Relaxed surfaces of NiPdSb2 (P-3m1)

Miller indices refer to the conventional cell with roughly a = 4.0 Å, c = 5.3 Å. A slab's termination, or an adsorbate's site, needn't be the most stable one. Unless it was free, the lattice is the bulk crystal's, which may come from another functional.

A (10-10) slab (5 Ni, 5 Pd and 10 Sb atoms), relaxed in r2SCAN+rVV10:
20
Lattice="3.9867 0 0 0 5.4069 0 0 0 30.3921" pbc="T T F"
Sb 0 4.209 7.247
Pd 1.993 2.689 8.393
Ni 1.993 5.324 8.423
Sb 0 1.184 9.346
Sb 1.993 4.158 10.66
Ni 0 5.404 11.746
Pd 0 2.68 11.778
Sb 1.993 1.193 12.898
Sb 0 4.205 14.041
Ni 1.993 0 15.196
Pd 1.993 2.703 15.196
Sb 0 1.202 16.351
Sb 1.993 4.214 17.494
Ni 0 0.002 18.647
Pd 0 2.727 18.614
Sb 1.993 1.248 19.732
Sb 0 4.223 21.046
Ni 1.993 0.083 21.969
Pd 1.993 2.718 21.999
Sb 0 1.198 23.145

A (01-12) slab (7 Ni, 7 Pd and 14 Sb atoms), relaxed in r2SCAN+rVV10:
28
Lattice="3.9867 0 0 0 8.7702 0 0 0 27.5264" pbc="T T F"
Sb 1.993 1.836 7.087
Sb 1.993 7.309 7.403
Ni 0 0.217 7.493
Pd 1.993 4.612 7.667
Sb 0 4.345 9.311
Pd 0 7.072 9.379
Ni 1.993 2.661 9.561
Sb 0 1.054 9.782
Sb 1.993 7.131 11.285
Ni 0 5.488 11.621
Pd 1.993 1.094 11.718
Sb 1.993 3.827 11.884
Sb 0 1.019 13.571
Pd 0 3.77 13.763
Ni 1.993 8.155 13.763
Sb 0 6.521 13.955
Sb 1.993 3.713 15.642
Pd 1.993 6.446 15.809
Ni 0 2.052 15.905
Sb 1.993 0.409 16.241
Sb 0 6.487 17.744
Ni 1.993 4.879 17.965
Pd 0 0.468 18.148
Sb 0 3.196 18.216
Pd 1.993 2.928 19.859
Ni 0 7.323 20.033
Sb 1.993 0.231 20.123
Sb 1.993 5.704 20.44

A (01-11) slab (10 Ni, 10 Pd and 20 Sb atoms), relaxed in r2SCAN+rVV10:
40
Lattice="6.7178 0 0 2.366 7.6143 0 0 0 28.8296" pbc="T T F"
Pd 4.845 6.85 7.747
Sb 7.263 6.111 8.098
Sb 5.927 2.325 8.242
Ni 1.272 3.781 8.784
Ni 2.484 7.581 8.779
Sb 2.18 1.497 8.893
Sb 3.373 5.104 8.881
Pd 4.567 0.65 9.952
Pd 5.767 4.477 9.988
Sb 2.568 7.551 11.243
Sb 1.373 3.751 11.279
Ni 2.372 1.357 11.492
Ni 3.548 5.154 11.481
Sb 4.559 2.751 11.752
Sb 5.732 6.571 11.762
Pd 6.905 2.022 13.019
Pd 8.099 5.841 13.033
Sb 2.601 1.277 14.049
Sb 3.788 5.087 14.048
Ni 4.734 2.703 14.422
Ni 5.913 6.513 14.408
Sb 5.68 0.324 14.78
Sb 6.858 4.129 14.782
Pd 2.548 3.375 15.797
Pd 3.742 7.194 15.81
Sb 4.915 2.645 17.068
Sb 6.088 6.465 17.078
Ni 5.909 0.245 17.337
Ni 7.099 4.062 17.349
Sb 1.361 1.665 17.587
Sb 2.556 5.465 17.551
Pd 4.88 4.739 18.841
Pd 3.714 0.952 18.877
Sb 6.101 0.105 19.936
Sb 7.274 4.112 19.949
Ni 2.657 5.435 20.045
Ni 1.445 1.635 20.051
Sb 4.72 6.891 20.588
Sb 3.383 3.105 20.732
Pd 5.802 2.366 21.083

A (10-11) slab (10 Ni, 10 Pd and 20 Sb atoms), relaxed in r2SCAN+rVV10:
40
Lattice="6.7178 0 0 -2.366 7.6143 0 0 0 28.8296" pbc="T T F"
Ni 4.135 7.537 7.592
Sb 3.243 3.102 8.399
Sb 1.946 6.877 8.376
Sb -0.321 2.082 8.663
Sb -1.449 5.698 8.66
Pd 2.018 0.66 8.808
Pd 0.862 4.42 8.809
Ni 4.305 1.365 10.048
Ni 3.144 5.132 10.055
Sb 2.221 0.698 11.411
Pd -0.135 2.044 11.413
Sb 1.065 4.496 11.432
Pd -1.31 5.853 11.407
Sb 4.157 3.38 11.647
Sb 2.977 7.19 11.596
Ni 1.998 2.707 13.026
Ni 0.814 6.515 13.007
Sb -0.19 2.033 14.195
Sb -1.374 5.831 14.181
Pd 2.984 7.193 14.378
Pd 4.156 3.375 14.451
Sb 2.979 0.921 14.634
Sb 1.797 4.737 14.649
Ni 0.791 0.247 15.804
Ni -0.391 4.053 15.823
Sb 4.164 3.379 17.234
Sb 2.983 7.188 17.182
Pd 2.924 0.91 17.417
Sb 0.568 2.256 17.419
Pd 1.733 4.715 17.423
Sb -0.642 6.072 17.397
Ni 5.201 1.589 18.782
Ni 3.997 5.436 18.774
Pd 0.771 2.294 20.022
Pd -0.439 6.148 20.021
Sb 3.11 0.872 20.166
Sb 1.872 4.871 20.17
Sb 3.898 7.467 20.431
Sb 5.194 3.692 20.454
Ni 3.005 3.032 21.237

A (10-12) slab (7 Ni, 7 Pd and 14 Sb atoms), relaxed in r2SCAN+rVV10:
28
Lattice="3.9867 0 0 0 8.7702 0 0 0 27.9952" pbc="T T F"
Sb 1.993 8.457 7.18
Pd 0 1.428 7.709
Ni 1.993 5.982 7.764
Sb 1.993 3.411 7.926
Sb 0 5.835 9.173
Ni 0 3.286 9.707
Pd 1.993 7.731 9.824
Sb 0 0.746 10.236
Sb 1.993 3.169 11.322
Pd 0 5.014 11.813
Ni 1.993 0.622 11.918
Sb 1.993 6.827 12.362
Sb 0 0.457 13.589
Pd 1.993 2.282 13.998
Ni 0 6.667 13.998
Sb 0 4.106 14.406
Sb 1.993 6.506 15.634
Ni 1.993 3.941 16.077
Pd 0 8.319 16.183
Sb 1.993 1.394 16.673
Sb 0 3.818 17.759
Pd 1.993 5.602 18.171
Ni 0 1.277 18.288
Sb 0 7.499 18.822
Sb 1.993 1.152 20.069
Ni 1.993 7.351 20.231
Pd 0 3.135 20.286
Sb 1.993 4.876 20.815

A (11-20) slab (7 Ni, 7 Pd and 14 Sb atoms), relaxed in r2SCAN+rVV10:
28
Lattice="5.4069 0 0 0 6.9052 0 0 0 26.2401" pbc="T T F"
Sb 1.13 1.227 7.1
Sb 4.277 5.678 7.1
Ni 0 3.453 7.407
Pd 2.703 3.453 7.372
Pd 2.703 0 8.991
Ni 0 0 9.161
Sb 4.175 2.253 9.157
Sb 1.232 4.652 9.157
Sb 1.24 1.136 11.114
Ni 0 3.453 11.112
Sb 4.167 5.77 11.114
Pd 2.703 3.453 11.196
Ni 0 0 13.12
Pd 2.703 0 13.12
Sb 4.246 2.292 13.12
Sb 1.16 4.613 13.12
Pd 2.703 3.453 15.044
Sb 1.24 1.136 15.126
Ni 0 3.453 15.128
Sb 4.167 5.77 15.126
Ni 0 0 17.079
Sb 4.175 2.253 17.083
Sb 1.232 4.652 17.083
Pd 2.703 0 17.25
Ni 0 3.453 18.833
Pd 2.703 3.453 18.868
Sb 1.13 1.227 19.14
Sb 4.277 5.678 19.14

A (02-21) slab (14 Ni, 14 Pd and 28 Sb atoms), relaxed in r2SCAN+rVV10:
56
Lattice="7.9734 0 0 -1.9934 11.3515 0 0 0 25.7916" pbc="T T F"
Sb 4.014 9.916 7.336
Sb -0.029 9.896 7.357
Ni 0.004 0.017 8.233
Ni 1.988 11.269 8.172
Pd -0.001 2.807 8.418
Sb -0.001 5.341 8.496
Sb 2.111 1.419 8.67
Sb 5.859 1.421 8.658
Sb 3.989 4.914 8.855
Pd 1.999 8.804 8.868
Pd 5.97 8.853 8.909
Ni 1.994 6.28 9.693
Ni 5.977 6.301 9.682
Pd 2.012 3.671 10.3
Pd 5.964 3.683 10.301
Sb 3.981 7.74 10.291
Sb 0.003 7.787 10.324
Sb 1.993 10.882 10.653
Sb 5.981 10.943 10.657
Ni 2.019 1.059 11.289
Ni 5.956 1.057 11.279
Sb -0.001 2.573 11.896
Sb 3.99 2.597 11.881
Sb 1.987 5.701 12.127
Sb 5.985 5.716 12.119
Pd -0.011 9.831 12.178
Pd 4 9.817 12.158
Ni 3.98 7.248 12.887
Ni 0.006 7.254 12.904
Pd -0.013 4.685 13.633
Pd 3.998 4.671 13.614
Sb 2 8.8 13.665
Sb 5.975 8.785 13.673
Sb 1.99 0.553 13.91
Sb 5.981 0.577 13.896
Ni 0.024 2.093 14.512
Ni 3.961 2.092 14.503
Sb 1.994 3.62 15.138
Sb 5.979 3.559 15.134
Sb 3.983 6.715 15.468
Sb 0.006 6.762 15.501
Pd 1.975 10.831 15.492
Pd 5.996 10.819 15.491
Ni 1.993 8.222 16.099
Ni 5.983 8.201 16.11
Pd 5.99 5.649 16.883
Pd 1.988 5.698 16.924
Sb -0.002 9.587 16.937
Sb 0.121 1.73 17.134
Sb 3.869 1.731 17.122
Sb 3.988 9.161 17.296
Pd 5.981 0.344 17.374
Ni 5.977 3.133 17.558
Ni 1.998 3.233 17.62
Sb 4.016 4.606 18.434
Sb -0.028 4.586 18.456
